Relaxed point defects in CuLiP2N4 (P2221)

Each is one defect in a periodic cell, named by the atoms that it adds and removes. Nearby atoms may have rearranged, and its site needn't be the most stable one. Unless it was free, the lattice is the bulk crystal's, which may come from another functional.

One Cu vacancy (Cu23Li24N96P48, charge -1), relaxed in r2SCAN:
191
Lattice="8.9454 7.5297 -4.4687 -8.9454 7.5297 4.4687 0 0 13.4061" pbc="T T T"
P 6.715 8.494 -3.351
N 5.607 9.441 -2.603
N 7.447 7.531 -2.235
N 5.609 5.616 -1.871
Li 2.231 2.847 -1.116
P 4.473 4.691 -1.123
P 2.229 6.582 -1.115
P 6.71 6.571 -1.121
Cu 4.469 8.476 -1.115
Li 2.237 10.338 -1.11
N 3.348 5.623 -0.382
N 0.748 3.78 -0.003
N 1.516 7.532 -0.023
N 5.975 7.524 0
N 0.748 11.281 0.003
N 3.341 9.43 0.379
P 0 2.864 1.117
Li -2.196 4.771 1.117
Li 2.197 4.772 1.117
Cu 4.468 6.585 1.115
P -2.221 8.454 1.131
P 2.221 8.453 1.104
P 6.707 8.484 1.117
P 0 10.339 1.117
P 4.467 10.358 1.122
Li -2.233 12.218 1.116
Li 2.233 12.218 1.119
Cu 0 14.116 1.117
N 1.127 1.918 1.861
N -3.34 9.431 1.855
N 1.129 9.415 1.864
N 5.604 9.434 1.87
N -0.748 3.781 2.237
N 3.72 3.778 2.229
N 2.972 7.522 2.237
N 7.446 7.527 2.233
N -0.747 11.281 2.231
N 3.72 11.288 2.241
N -1.517 7.533 2.258
N -3.347 5.622 2.617
N 1.156 5.605 2.643
N 5.61 5.617 2.602
N 1.13 13.146 2.603
Cu 0 0.948 3.348
Li -2.231 2.847 3.35
Li 2.228 2.849 3.346
P 0.012 4.715 3.346
P -2.228 6.582 3.349
Cu -0.015 8.434 3.335
Cu -4.469 8.476 3.348
Li -2.237 10.338 3.345
Li 2.232 10.331 3.346
P 0 12.21 3.346
P -4.473 4.691 3.357
P 4.472 4.697 3.353
P -6.71 6.571 3.355
P 2.228 6.561 3.35
P 6.71 6.572 3.351
Cu 4.466 8.464 3.351
N -5.608 5.617 4.105
N -1.135 5.619 4.106
N 3.362 5.633 4.111
N -1.128 13.147 4.093
N -3.728 3.763 4.477
N 0.742 3.763 4.473
N -7.447 7.531 4.469
N -2.983 7.522 4.484
N 1.505 7.532 4.473
N 5.979 7.531 4.469
N -3.72 11.293 4.464
N 0.752 11.289 4.467
N -1.134 1.907 4.839
N -5.606 9.441 4.837
N -1.134 9.435 4.843
N 3.348 9.438 4.845
P -0.004 2.841 5.584
Li -2.238 4.705 5.584
Li 2.233 4.706 5.578
Cu -4.478 6.589 5.591
Cu -0.003 6.59 5.582
Cu 4.478 6.588 5.589
P -6.714 8.494 5.585
P -2.244 8.486 5.587
P 2.237 8.485 5.587
P 6.714 8.488 5.588
P -4.478 10.375 5.583
P -0.001 10.362 5.584
P 4.476 10.369 5.591
Li -2.236 12.229 5.581
Li 2.236 12.227 5.585
Cu -0.002 14.113 5.583
N 1.125 1.906 6.332
N -3.348 9.446 6.333
N 1.133 9.44 6.335
N 5.609 9.441 6.337
N -0.755 3.763 6.707
N 3.722 3.766 6.699
N -5.98 7.532 6.702
N -1.503 7.534 6.708
N 2.977 7.532 6.706
N 7.45 7.529 6.704
N -0.749 11.293 6.702
N 3.72 11.291 6.708
N -3.344 5.619 7.078
N 1.13 5.622 7.073
N 5.606 5.621 7.074
N 1.129 13.149 7.072
Cu 0 0.942 7.82
Li -2.237 2.825 7.824
Li 2.237 2.825 7.817
P -4.474 4.688 7.823
P 0 4.69 7.82
P 4.474 4.688 7.818
P -6.712 6.573 7.818
P -2.238 6.574 7.822
P 2.238 6.573 7.819
P 6.713 6.572 7.822
Cu -4.476 8.474 7.816
Cu 0 8.469 7.82
Cu 4.477 8.474 7.824
Li -2.237 10.355 7.818
Li 2.237 10.355 7.823
P 0 12.218 7.82
N -5.606 5.621 8.566
N -1.129 5.622 8.568
N 3.345 5.619 8.563
N -1.128 13.15 8.568
N -3.721 3.766 8.942
N 0.756 3.763 8.933
N -7.449 7.529 8.936
N -2.977 7.532 8.934
N 1.503 7.534 8.932
N 5.98 7.532 8.938
N -3.72 11.29 8.932
N 0.749 11.293 8.939
N -1.124 1.905 9.308
N -5.609 9.44 9.303
N -1.132 9.439 9.306
N 3.348 9.445 9.307
P -4.475 10.369 10.049
P 0.005 2.841 10.056
Li -2.233 4.706 10.063
Li 2.238 4.706 10.057
Cu -4.478 6.587 10.052
Cu 0.003 6.589 10.059
Cu 4.478 6.589 10.051
P -6.713 8.487 10.053
P -2.237 8.485 10.054
P 2.244 8.485 10.053
P 0.001 10.362 10.056
P 4.478 10.375 10.057
Li -2.236 12.227 10.055
Li 2.236 12.229 10.059
Cu 0.002 14.113 10.058
N 1.135 1.907 10.8
N -3.347 9.438 10.795
N 1.134 9.435 10.797
N -0.742 3.763 11.167
N 3.728 3.763 11.163
N -5.979 7.531 11.172
N -1.505 7.531 11.168
N 2.983 7.522 11.156
N -0.751 11.289 11.173
N 3.72 11.293 11.176
N -3.361 5.632 11.53
N 1.135 5.618 11.535
N 1.128 13.146 11.548
Cu 0.001 0.948 12.292
Li -2.228 2.849 12.294
P -4.472 4.697 12.288
P -0.012 4.715 12.294
P -6.71 6.571 12.29
P -2.228 6.561 12.29
Cu 0.015 8.434 12.305
Cu -4.466 8.464 12.289
Li -2.232 10.331 12.295
P 0.001 12.21 12.294
N -5.61 5.617 13.038
N -1.155 5.605 12.998
N -1.129 13.146 13.038
N -3.72 3.777 13.411
N -7.446 7.527 13.407
N -2.972 7.522 13.404
N -3.72 11.288 13.399
N -1.126 1.917 13.779
N -5.603 9.433 13.771
N -1.128 9.415 13.777
Cu -4.468 6.585 14.526
P -6.707 8.484 14.523
P -4.467 10.358 14.519
N -5.975 7.524 15.641

One Li vacancy (Cu24Li23N96P48, charge -1), relaxed in r2SCAN:
191
Lattice="8.9454 7.5297 -4.4687 -8.9454 7.5297 4.4687 0 0 13.4061" pbc="T T T"
P 6.712 8.486 -3.348
N 5.601 9.436 -2.601
N 7.447 7.528 -2.231
N 5.62 5.61 -1.871
Li 2.242 2.896 -1.063
P 4.471 4.699 -1.112
P 2.244 6.551 -1.099
P 6.71 6.568 -1.118
Cu 4.47 8.465 -1.116
Li 2.236 10.345 -1.115
N 3.375 5.644 -0.393
N 0.714 3.737 -0.032
N 1.5 7.532 -0.005
N 5.973 7.522 0.002
N 0.75 11.292 -0.001
N 3.342 9.435 0.373
P 0.011 2.855 1.111
Li -2.228 4.702 1.118
Cu 0.032 6.552 1.113
Cu 4.441 6.552 1.122
P -2.233 8.481 1.12
P 2.237 8.473 1.117
P 6.706 8.481 1.114
P 0.001 10.363 1.118
P 4.471 10.363 1.117
Li -2.233 12.228 1.118
Li 2.236 12.231 1.117
Cu 0 14.118 1.119
N 1.125 1.902 1.861
N -3.34 9.437 1.861
N 1.132 9.435 1.861
N 5.603 9.436 1.865
N -0.752 3.763 2.237
N -1.5 7.522 2.233
N 2.973 7.531 2.24
N 7.447 7.532 2.236
N -0.747 11.293 2.234
N 3.723 11.292 2.235
N 3.759 3.738 2.266
N -3.347 5.619 2.601
N 1.098 5.644 2.628
N 5.608 5.621 2.61
N 1.132 13.149 2.606
Cu 0.003 0.947 3.349
Li 2.23 2.898 3.296
P -4.474 4.689 3.35
P 0.001 4.699 3.345
P 4.474 4.681 3.348
P 2.229 6.551 3.334
Cu 0.003 8.465 3.349
Li 2.237 10.345 3.35
Li -2.232 2.829 3.35
P -6.711 6.575 3.353
P -2.237 6.569 3.352
P 6.709 6.574 3.351
Cu -4.475 8.477 3.352
Cu 4.471 8.466 3.351
Li -2.241 10.359 3.353
P 0.001 12.219 3.353
N -5.605 5.619 4.097
N -1.147 5.61 4.106
N 3.344 5.615 4.095
N -1.125 13.15 4.102
N -3.726 3.763 4.469
N 0.745 3.768 4.471
N -7.445 7.528 4.47
N -2.974 7.528 4.465
N 1.509 7.528 4.466
N 5.975 7.53 4.472
N -3.721 11.292 4.466
N 0.755 11.292 4.468
N -1.132 1.907 4.841
N -5.597 9.431 4.841
N -1.128 9.436 4.835
N 3.346 9.439 4.843
P -0.001 2.841 5.582
Li -2.24 4.699 5.585
Li 2.236 4.703 5.578
Cu -4.473 6.588 5.585
Cu 0.003 6.591 5.575
Cu 4.468 6.582 5.579
P -6.709 8.495 5.586
P -2.24 8.486 5.581
P 2.238 8.48 5.582
P 6.711 8.486 5.588
P -4.484 10.384 5.592
P 0.001 10.365 5.583
P 4.474 10.368 5.589
Li -2.245 12.231 5.585
Li 2.237 12.233 5.585
Cu 0 14.118 5.585
N 1.13 1.91 6.33
N -3.341 9.435 6.323
N 1.134 9.439 6.331
N 5.606 9.44 6.336
N -0.753 3.763 6.704
N 3.719 3.763 6.708
N -5.973 7.528 6.701
N -1.5 7.528 6.698
N 2.976 7.531 6.706
N 7.446 7.529 6.706
N -0.748 11.295 6.7
N 3.722 11.296 6.704
N -3.342 5.62 7.073
N 1.132 5.62 7.072
N 5.601 5.622 7.077
N 1.133 13.153 7.074
Cu 0.001 0.944 7.819
Li -2.236 2.822 7.821
Li 2.236 2.825 7.82
P -4.472 4.691 7.82
P 0.001 4.69 7.818
P 4.471 4.69 7.822
P -6.708 6.575 7.818
P -2.234 6.575 7.817
P 2.236 6.573 7.82
P 6.707 6.574 7.823
Cu -4.474 8.479 7.814
Cu -0.001 8.471 7.815
Cu 4.474 8.47 7.824
Li -2.245 10.358 7.815
Li 2.236 10.351 7.82
P 0 12.222 7.819
N -5.603 5.62 8.567
N -1.129 5.623 8.563
N 3.341 5.621 8.569
N -1.126 13.154 8.568
N -3.721 3.766 8.939
N 0.754 3.763 8.933
N -7.444 7.529 8.937
N -2.973 7.53 8.934
N 1.497 7.531 8.934
N 5.972 7.528 8.942
N 0.751 11.295 8.936
N -3.708 11.307 8.956
N -1.127 1.906 9.309
N -5.605 9.449 9.303
N -1.133 9.439 9.304
N 3.339 9.438 9.309
P -6.708 8.493 10.048
P -0.002 2.846 10.056
Li -2.238 4.711 10.051
Li 2.236 4.703 10.063
Cu -4.475 6.59 10.053
Cu 0.005 6.582 10.062
Cu 4.47 6.591 10.066
P -2.238 8.486 10.052
P 2.235 8.481 10.058
P -4.471 10.375 10.053
P -0.002 10.368 10.052
P 4.472 10.364 10.056
Li -2.234 12.241 10.058
Li 2.236 12.233 10.055
Cu 0.002 14.119 10.057
N 1.132 1.92 10.806
N -3.345 9.436 10.8
N 1.127 9.44 10.797
N -0.765 3.778 11.153
N 3.728 3.769 11.169
N -5.974 7.535 11.17
N -1.503 7.53 11.168
N 2.964 7.528 11.174
N -0.751 11.295 11.17
N 3.718 11.293 11.171
N -3.347 5.624 11.541
N 1.129 5.615 11.546
N 1.13 13.149 11.542
Cu 0.002 0.949 12.294
Li -2.228 2.828 12.295
P -4.473 4.692 12.29
P -0.001 4.682 12.293
P -6.709 6.58 12.289
P -2.236 6.574 12.289
Cu -4.474 8.474 12.29
Cu 0.002 8.466 12.289
Li -2.237 10.352 12.288
P -0.001 12.22 12.289
N -5.605 5.624 13.035
N -1.135 5.622 13.031
N -1.131 13.15 13.036
N -3.725 3.765 13.408
N -7.444 7.535 13.408
N -2.974 7.532 13.404
N -3.719 11.293 13.405
N -1.132 1.905 13.786
N -5.602 9.439 13.778
N -1.13 9.436 13.776
Cu -4.473 6.589 14.525
P -6.711 8.494 14.53
P -4.472 10.37 14.526
N -5.974 7.529 15.641
